Relaxed structures: amorphous Sb20Ge8Se57Te15

A learned potential made each cell by melting and quenching, and DFT then relaxed it at 0 K.

A cell of the glass, with its volume free (8 Ge, 20 Sb, 57 Se and 15 Te atoms), relaxed in r2SCAN+rVV10:
100
Lattice="14.6043 0 0 0 14.6043 0 0 0 14.6043" pbc="T T T"
Ge 6.636 8.988 0.046
Se 5.29 3.516 0.066
Se 12.31 6.981 0.199
Se 9.054 14.021 0.208
Se 8.522 7.68 0.524
Sb 6.85 12.484 0.724
Se 10.977 2.154 0.916
Se 14.345 9.856 0.967
Se 13.007 13.458 1.078
Se 0.538 2.204 1.322
Sb 3.011 9.572 1.351
Se 2.639 12.152 1.435
Se 1.321 6.23 1.492
Ge 14.023 7.628 1.802
Sb 7.128 1.842 1.959
Se 5.576 9.965 1.984
Sb 10.749 14.455 2.184
Se 8.624 4.417 2.292
Se 10.792 10.224 2.268
Sb 12.546 3.534 2.464
Te 2.753 2.903 2.59
Sb 0.006 0.016 2.695
Se 5.488 14.334 2.724
Se 5.608 6.859 2.888
Sb 10.643 7.708 3.148
Ge 6.776 4.992 3.725
Se 7.968 11.769 3.695
Se 5.546 2.976 3.781
Se 2.213 9.386 3.803
Se 13.16 7.514 3.96
Se 8.652 1.143 4.111
Se 13.041 1.591 4.148
Te 2.312 6.662 4.16
Te 10.435 4.484 4.269
Ge 7.183 13.924 4.34
Se 1.729 3.91 4.689
Sb 10.341 11.071 4.651
Te 2.483 12.921 4.893
Sb 6.514 8.095 5.029
Se 13.265 12.62 5.223
Se 9.836 8.614 5.487
Te 4.799 11.773 5.669
Se 7.474 5.779 5.843
Te 11.528 14.556 6.237
Se 1.044 7.429 6.365
Se 12.39 5.13 6.474
Se 6.201 13.745 6.511
Te 1.232 0.572 6.662
Se 4.732 7.398 6.873
Te 4.534 3.071 7.18
Sb 0.293 4.554 7.247
Se 9.899 2.088 7.267
Sb 2.862 9.173 7.284
Te 14.458 11.668 7.274
Te 13.209 9.252 7.803
Se 10.703 12.765 7.88
Se 3.314 0.868 8.019
Se 6.74 2.423 8.014
Se 14.307 2.131 8.226
Sb 11.514 3.727 8.497
Te 7.238 10.322 8.477
Se 3.311 4.858 8.602
Se 9.582 5.583 8.795
Se 11.1 9.651 9.228
Se 3.544 12.364 9.187
Te 6.69 7.755 9.349
Sb 9.19 14.372 9.276
Se 14.549 5.424 9.702
Se 2.621 8.492 9.764
Te 5.86 11.985 10.175
Sb 1.689 3.467 10.253
Se 10.986 1.116 10.621
Sb 8.472 3.259 10.636
Sb 1.949 10.858 10.661
Se 13.112 12.647 10.832
Se 6.191 4.623 11.043
Sb 10.527 6.529 11.014
Ge 12.255 10.5 11.142
Se 9.226 12.537 11.217
Se 3.911 1.619 11.355
Se 8.239 7.815 11.53
Se 13.934 8.863 11.685
Se 7.625 1.432 12.334
Te 14.344 2.023 12.312
Sb 11.199 13.737 12.369
Ge 5.685 2.753 12.504
Se 9.951 4.467 12.498
Se 2.579 4.626 12.575
Se 3.539 10.413 12.652
Se 1.471 13.664 12.842
Te 0.557 5.952 13.21
Se 10.996 10.352 13.192
Se 7.331 10.792 13.328
Sb 2.352 1.438 13.527
Se 13.419 4.037 13.512
Sb 7.267 5.919 13.469
Se 5.15 7.476 13.582
Se 5.239 13.869 13.623
Ge 12.911 9.109 13.825
Ge 3.307 12.51 13.78

A cell of the glass, with its volume free (8 Ge, 20 Sb, 57 Se and 15 Te atoms), relaxed in r2SCAN+rVV10:
100
Lattice="14.7407 0 0 0 14.7407 0 0 0 14.7407" pbc="T T T"
Te 12.367 6.83 0.022
Se 10.943 10.635 0.041
Sb 7.095 9.741 0.161
Se 12.353 2.636 0.274
Se 4.634 8.821 0.34
Te 3.955 5.075 0.358
Se 0.564 11.535 0.713
Sb 10.921 13.029 1.112
Se 8.534 7.9 1.413
Se 1.091 7.862 1.695
Se 0.834 4.266 1.905
Sb 2.965 13.794 2.139
Se 14.59 0.315 2.27
Sb 13.013 9.147 2.315
Te 8.655 4.409 2.392
Se 5.042 6.272 2.385
Se 4.696 11.818 2.386
Sb 13.544 2.708 2.575
Se 12.351 6.575 2.935
Se 8.962 11.318 2.887
Se 12.75 12.333 3.042
Te 8.761 1.759 3.052
Sb 1.665 10.023 3.203
Se 4.652 0.68 3.29
Sb 0.203 6.233 3.545
Sb 5.242 4.169 3.843
Te 11.122 10.641 4.13
Se 11.007 1.205 4.364
Se 1.906 12.996 4.525
Sb 5.39 13.213 4.542
Te 8.283 13.372 4.503
Ge 0.294 0.008 4.623
Se 3.391 8.626 4.686
Se 14.311 9.397 4.659
Se 3.345 5.125 5.348
Se 1.053 2.131 5.366
Te 11.754 3.427 5.526
Se 7.167 5.039 5.451
Se 8.512 8.983 5.866
Te 4.941 10.134 5.981
Se 13.229 14.367 6.056
Se 6.814 0.669 6.236
Sb 8.798 2.375 6.833
Se 14.612 4.947 6.81
Sb 13.827 2.225 7.108
Te 3.811 3.528 7.281
Se 10.79 11.757 7.477
Ge 6.083 4.751 7.589
Ge 8.815 10.527 7.667
Se 14.222 11.37 7.738
Se 4.246 13.777 7.745
Sb 8.556 7.164 7.776
Te 3.228 11.296 7.844
Se 1.824 8.55 7.866
Se 6.877 11.829 7.936
Se 12.719 8.021 8.01
Se 9.714 0.575 8.473
Se 6.039 6.948 8.503
Se 1.066 14.705 8.535
Ge 13.599 5.904 8.667
Sb 7.244 14.361 8.666
Se 7.587 3.485 8.887
Se 11.764 4.56 9.419
Sb 14.466 9.34 9.377
Ge 14.4 13.034 9.38
Sb 2.705 6.751 9.512
Se 8.928 9.041 9.508
Ge 10.988 12.21 9.818
Se 12.391 14.11 10.013
Sb 3.181 14.342 10.147
Se 4.171 1.95 10.585
Se 0.312 6.233 10.564
Te 2.074 3.449 10.696
Se 8.886 12.704 10.889
Se 11.873 10.34 10.965
Se 5.026 12.587 11.014
Se 3.364 8.613 11.292
Se 0.796 12.017 11.262
Se 13.171 1.963 11.396
Te 12.31 4.444 11.912
Se 7.451 1.708 11.965
Se 11.908 7.229 12.063
Sb 9.6 0.139 12.22
Se 9.564 7.607 12.347
Se 1.511 14.005 12.273
Se 6.959 9.114 12.383
Ge 4.983 7.872 12.894
Se 5.527 5.564 13.141
Se 14.538 8.777 13.06
Sb 13.018 11.252 13.245
Te 1.385 3.756 13.351
Te 4.799 12.439 13.494
Sb 14.267 1.478 13.64
Se 12.218 13.806 13.668
Te 1.772 10.092 13.814
Se 4.46 0.114 14.148
Se 8.3 13.794 14.261
Sb 6.878 1.221 14.423
Ge 9.727 6.655 14.525
Se 9.02 4.378 14.579

A cell of the glass, with its volume free (8 Ge, 20 Sb, 57 Se and 15 Te atoms), relaxed in r2SCAN+rVV10:
100
Lattice="14.644 0 0 0 14.644 0 0 0 14.644" pbc="T T T"
Te 8.789 10.633 0.08
Te 4.326 8.624 0.243
Te 0.546 11.687 0.171
Se 14.273 1.604 0.513
Te 12.943 9.843 0.661
Se 2.913 14.522 0.787
Se 9.437 14.557 0.843
Sb 11.878 13.466 0.929
Se 6.567 9.188 1.546
Sb 12.02 2.519 1.597
Se 2.479 3.821 1.603
Se 10.188 5.678 1.581
Se 6.22 13.065 1.658
Se 6.163 5.384 1.769
Ge 0.934 0.337 2.006
Se 5.855 1.788 2.062
Sb 12.842 6.164 2.108
Se 1.163 6.876 2.26
Se 11.463 11.251 2.274
Se 0.04 12.809 2.491
Ge 4.635 3.742 2.62
Se 9.084 2.961 2.929
Ge 5.849 11.075 2.851
Sb 4.405 14.443 2.936
Se 12.084 0.367 3.209
Se 3.535 11.115 3.319
Te 0.309 9.018 3.41
Se 13.063 3.95 3.522
Sb 1.627 3.781 4.071
Te 8.817 7.69 4.101
Sb 9.535 0.709 4.209
Se 1.324 1.133 4.204
Se 7.217 11.338 4.761
Se 4.126 3.927 4.895
Sb 9.914 4.468 4.923
Se 11.029 8.711 4.901
Se 5.127 8.013 5.233
Se 6.73 0.9 5.309
Ge 3.658 9.88 5.363
Se 1.628 8.713 5.593
Ge 7.204 9.099 5.581
Sb 13.485 12.599 5.669
Se 10.294 12.482 5.89
Se 1.473 12.798 5.992
Se 10.649 2.163 6.124
Se 7.578 4.677 6.136
Se 13.45 10.302 6.862
Se 14.387 2.785 7.04
Se 12.106 6.017 7.169
Sb 10.785 10.064 7.19
Se 4.398 11.13 7.286
Te 5.516 14.612 7.363
Sb 7.885 2.472 7.49
Se 1.451 5.944 7.497
Se 13.154 14.216 7.696
Se 7.917 9.287 7.811
Ge 14.01 4.898 7.999
Sb 10.506 13.944 8.014
Se 5.317 2.392 8.285
Sb 2.05 11.775 8.256
Sb 8.82 6.573 8.389
Se 7.237 13.537 8.774
Se 1.642 7.702 9.046
Te 12.377 7.852 9.114
Se 2.591 14.245 9.166
Sb 0.646 2.364 9.554
Se 9.151 3.979 9.58
Se 6.543 6.687 9.598
Sb 13.422 11.826 9.771
Se 10.81 11.981 9.765
Se 3.244 4.307 9.909
Se 13.913 4.448 10.327
Se 10.222 7.642 10.505
Te 12.861 0.848 10.582
Sb 6.942 4.445 10.856
Se 4.756 10.634 10.929
Sb 3.066 6.695 11.039
Sb 7.311 11.277 11.019
Se 13.178 9.756 11.391
Se 9.273 1.005 11.739
Se 5.11 1.183 11.797
Se 13.899 13.544 11.848
Sb 2.954 14.294 11.764
Ge 3.661 3.035 11.929
Te 1.122 10.052 12.002
Se 1.618 1.849 12.406
Te 11.355 2.203 12.528
Se 1.13 6.005 12.643
Te 11.928 6.136 12.732
Se 7.871 9.349 12.736
Se 6.855 13.123 12.788
Se 8.023 5.531 12.956
Se 10.579 11.938 13.196
Ge 9.087 13.807 13.263
Te 3.993 10.907 13.368
Se 4.279 4.595 13.576
Te 1.183 8.027 14.227
Sb 6.667 3.824 14.372
Se 13.392 4.875 14.531
Te 10.443 7.597 14.597

A cell of the glass, with its volume free (8 Ge, 20 Sb, 57 Se and 15 Te atoms), relaxed in r2SCAN+rVV10:
100
Lattice="14.6573 0 0 0 14.6573 0 0 0 14.6573" pbc="T T T"
Te 2.919 5.381 0.015
Te 3.346 8.338 0.023
Te 11.719 4.086 0.347
Se 9.209 3.437 0.551
Se 7.654 7.156 0.639
Se 6.901 1.43 0.733
Sb 7 9.742 0.68
Te 0.391 14.533 0.795
Se 0.745 5.008 1.418
Te 14.258 7.353 1.41
Se 10.049 14.292 1.53
Te 3.858 1.996 1.738
Sb 10.822 8.274 1.753
Se 9.251 10.471 1.97
Se 0.33 12.315 1.99
Se 12.76 10.042 2.112
Se 6.337 12.742 2.135
Te 2.718 11.369 2.271
Ge 7.864 14.583 2.291
Te 1.31 1.435 2.856
Ge 6.757 7.185 2.856
Se 5.788 9.366 2.963
Sb 13.169 3.557 3.123
Se 5.007 5.67 3.281
Se 11.29 5.259 3.685
Se 11.656 1.711 4.146
Te 0.473 7.298 4.069
Se 8.026 3.004 4.165
Se 8.495 7.177 4.429
Te 13.469 0.035 4.544
Se 3.995 2.471 4.544
Sb 8.642 9.848 4.545
Se 7.529 0.735 4.559
Ge 5.84 3.888 4.679
Se 0.175 9.783 4.744
Se 10.074 12.803 4.681
Se 11.092 9.163 5.124
Sb 4.492 14.075 5.075
Se 3.756 9.203 5.471
Se 14.336 4.068 5.577
Se 2.152 12.668 5.655
Sb 12.614 6.025 5.816
Se 6.138 12.116 5.757
Sb 11.972 11.518 5.931
Te 0.133 1.238 6.724
Sb 5.435 7.728 6.745
Sb 1.671 9.698 6.882
Se 6.198 4.471 6.95
Sb 9.072 13.697 6.997
Se 1.24 7.062 7.143
Se 4.115 5.562 7.284
Se 4.848 0.348 7.473
Se 10.442 1.199 7.537
Se 0.89 13.501 7.466
Se 10.849 5.028 7.558
Se 8.929 8.438 8.134
Se 10.575 11.82 8.117
Sb 5.08 12.49 8.146
Se 12.502 8.666 8.639
Ge 10.746 7.009 8.796
Sb 12.239 0.04 9.013
Ge 14.536 7.486 9.055
Se 5.297 8.995 9.073
Sb 2.279 1.182 9.544
Se 7.308 12.667 9.514
Ge 7.36 8.058 9.888
Se 13.105 2.306 9.995
Se 14.108 5.386 10.035
Se 7.019 5.74 10.115
Se 3.845 3.178 10.236
Se 13.578 11.755 10.271
Se 1.286 8.792 10.452
Se 2.34 11.925 10.588
Te 8.187 2.5 10.816
Sb 2.945 6.773 10.789
Se 3.617 13.892 10.834
Se 10.593 14.254 11.044
Se 10.529 6.304 11.089
Sb 11.206 11.757 11.353
Te 0.231 1.334 11.546
Sb 6.416 11.313 11.555
Se 6.411 0.945 11.781
Se 8.069 9.311 11.789
Te 12.916 6.615 11.98
Sb 0.355 12.365 12.341
Ge 4.673 2.508 12.354
Sb 7.965 4.829 12.436
Se 1.483 5.443 12.536
Se 4.553 7.928 12.487
Se 7.899 12.471 13.347
Se 0.217 9.939 13.451
Se 5.711 4.272 13.58
Se 3.171 1.338 13.741
Se 12.155 1.956 13.681
Se 11.162 8.662 13.818
Se 12.044 12.49 13.752
Sb 9.618 1.13 14.01
Te 3.563 11.41 14.326
Ge 12.785 10.345 14.399
Sb 5.772 13.745 14.39

A cell of the glass, with its volume free (8 Ge, 20 Sb, 57 Se and 15 Te atoms), relaxed in r2SCAN+rVV10:
100
Lattice="14.6667 0 0 0 14.6667 0 0 0 14.6667" pbc="T T T"
Sb 9.469 1.45 0.017
Se 9.427 12.626 0.155
Se 9.563 8.628 0.316
Se 13.549 8.79 0.401
Sb 12.686 2.696 0.565
Ge 6.312 0.315 0.834
Se 3.972 0.21 0.977
Ge 6.576 5.858 1.039
Se 4.541 4.542 1.091
Se 11.485 12.01 1.056
Sb 7.453 10.062 1.236
Se 7.303 2.414 1.259
Se 5.686 8.009 1.532
Sb 1.073 8.209 1.789
Se 0.385 11.015 1.806
Se 12.782 4.94 1.879
Se 11.144 1.175 2.037
Sb 11.009 9.608 2.19
Te 0.595 5.201 2.261
Se 7.287 13.536 2.489
Se 8.228 5.396 2.613
Te 1.336 2.018 2.896
Se 4.775 10.627 2.915
Se 1.499 14.159 3.248
Se 8.748 10.26 3.482
Sb 13.66 13.61 3.694
Sb 5.048 12.97 3.774
Se 10.68 6.533 4.248
Se 3.329 7.334 4.285
Sb 5.879 7.848 4.294
Te 8.658 0.972 4.488
Te 6.597 5.083 4.687
Se 0.057 6.293 4.818
Te 2.762 3.37 5.142
Se 13.357 1.024 5.197
Se 14.347 11.715 5.443
Se 4.969 1.628 5.495
Sb 2.855 9.577 5.541
Te 12.542 5.369 5.626
Se 10.607 12.88 5.587
Se 6.613 12.199 5.78
Sb 9.587 8.216 5.947
Se 12.024 9.133 5.997
Ge 11.562 0.226 6.509
Se 9.937 1.976 6.489
Ge 12.231 11.419 6.535
Te 7.076 14.56 6.545
Se 3.248 13.035 6.798
Se 1.661 2.093 7.076
Ge 3.599 0.657 7.206
Te 0.874 8.535 7.198
Te 4.755 4.645 7.256
Te 5.206 9.085 7.255
Se 9.304 6.124 7.629
Sb 0.91 12.815 8.045
Se 12.546 2.979 8.216
Te 4.36 6.93 8.718
Se 1.573 10.398 8.813
Se 12.294 14.608 8.784
Te 12.447 12.008 9.097
Se 0.94 5.298 9.184
Se 9.942 9.603 9.181
Se 4.669 0.797 9.318
Sb 11.255 5.043 9.553
Sb 8.35 7.526 9.627
Ge 14.299 3.443 9.735
Sb 7.68 11.047 9.855
Se 13.247 7.958 9.998
Se 7.288 4.443 10.112
Se 0.791 1.45 10.243
Sb 3.153 2.718 10.217
Se 9.358 3.271 10.192
Se 8.815 13.32 10.402
Se 2.028 13.17 10.467
Se 5.149 12.183 10.696
Sb 0.004 6.401 11.564
Se 9.951 6.677 11.555
Se 13.051 4.272 11.663
Te 3.764 10.425 11.738
Sb 14.441 13.245 11.696
Sb 11.57 8.726 11.82
Se 4.197 5.635 12.029
Te 5.888 8.505 12.322
Se 7.827 10.17 12.32
Te 10.515 12.822 12.311
Se 11.44 0.413 12.428
Se 14.633 10.746 12.548
Sb 6.297 4.055 12.597
Se 3.74 2.145 12.664
Sb 4.078 14.197 13.073
Se 6.734 14.147 13.331
Se 7.703 6.017 13.642
Se 12.641 7.031 13.662
Se 0.775 14.056 14.014
Se 10.55 3.776 14.223
Se 1.113 4.354 14.18
Ge 3.087 5.577 14.168
Se 3.517 11.264 14.222
Se 2.579 7.907 14.336
Ge 1.117 11.731 14.37

A cell of the glass, with its volume free (8 Ge, 20 Sb, 57 Se and 15 Te atoms), relaxed in r2SCAN+rVV10:
100
Lattice="14.6141 0 0 0 14.6141 0 0 0 14.6141" pbc="T T T"
Se 3.034 8.612 0.029
Se 9.844 1.339 0.093
Se 6.923 5.354 0.344
Se 8.999 12.049 0.362
Se 0.226 13.786 0.442
Sb 2.52 0.361 0.464
Se 6.149 0.302 0.848
Sb 10.975 13.689 0.773
Sb 4.734 4.028 0.889
Se 6.582 9.672 1.008
Se 10.578 7.36 1.166
Sb 0.666 11.264 1.234
Se 12.656 10.993 1.616
Se 1.726 2.53 1.666
Sb 8.082 1.681 2.007
Se 3.218 5.894 1.997
Se 3.739 11.635 2.082
Sb 13.139 7.625 2.364
Sb 11.209 4.444 2.519
Se 13.71 5.083 2.618
Sb 6.418 13.086 2.74
Te 13.038 0.981 2.842
Sb 4.932 9.243 2.98
Se 7.093 6.956 3.217
Ge 9.428 7.565 3.195
Se 1.317 8.611 3.202
Se 5.62 3.491 3.366
Se 9.526 9.866 3.82
Se 0.632 12.354 3.792
Se 8.521 14.448 3.768
Te 0.965 1.564 3.872
Sb 12.58 12.28 4.018
Se 11.401 2.373 4.209
Sb 3.448 4.611 4.235
Se 4.502 14.123 4.303
Se 10.467 5.943 4.574
Ge 0.578 10.121 4.788
Se 5.851 10.681 5.011
Se 12.841 9.879 5.181
Ge 6.871 6.341 5.526
Se 4.525 6.659 5.644
Ge 7.982 9.872 5.642
Se 0.93 6.426 5.689
Se 7.777 4.284 6.24
Se 13.582 13.85 6.312
Te 6.019 14.414 6.306
Se 14.387 2.53 6.83
Se 1.789 10.395 6.793
Se 8.016 7.883 6.931
Se 8.708 11.605 7.111
Se 12.157 6.826 7.298
Sb 1.477 13.34 7.382
Sb 5.802 3.053 7.599
Te 0.339 4.945 7.64
Se 10.712 3.522 7.831
Te 13.923 8.716 7.774
Te 11.707 14.148 8.001
Sb 2.906 7.347 8.118
Te 4.634 12.917 8.248
Se 2.77 4.735 8.533
Se 7.617 1.43 8.656
Sb 12.671 2.086 8.926
Te 9.778 10.126 8.916
Te 12.375 11.063 8.879
Ge 11.27 5.472 9.041
Se 0.903 0.825 9.12
Se 0.841 11.896 9.422
Se 6.081 4.888 9.502
Se 0.609 7.599 9.669
Se 9.237 6.44 9.772
Se 3.883 1.963 9.879
Se 4.644 7.75 10.1
Sb 8.497 3.198 10.471
Sb 5.432 14.55 10.49
Se 12.959 4.883 10.668
Te 3.689 10.014 10.806
Se 10.569 1.615 11.208
Ge 5.058 3.561 11.231
Te 1 13.86 11.161
Se 11.895 8.228 11.305
Te 10.581 12.257 11.483
Se 6.584 11.767 11.861
Se 3.417 13.274 11.929
Ge 9.988 6.96 11.961
Ge 11.681 3.524 12.184
Se 6.805 2.387 12.371
Sb 1.742 8.62 12.41
Se 3.801 4.958 12.623
Se 0.097 10.678 12.737
Se 2.153 1.642 12.771
Te 6.289 6.619 12.788
Te 8.28 13.286 12.828
Se 8.33 8.276 12.955
Se 12.204 13.499 13.067
Te 0.839 3.807 13.16
Se 10.017 4.878 13.208
Sb 12.484 9.449 13.549
Se 13.178 2.759 13.852
Sb 4.561 10.693 14.342
Se 13.848 7.431 14.453
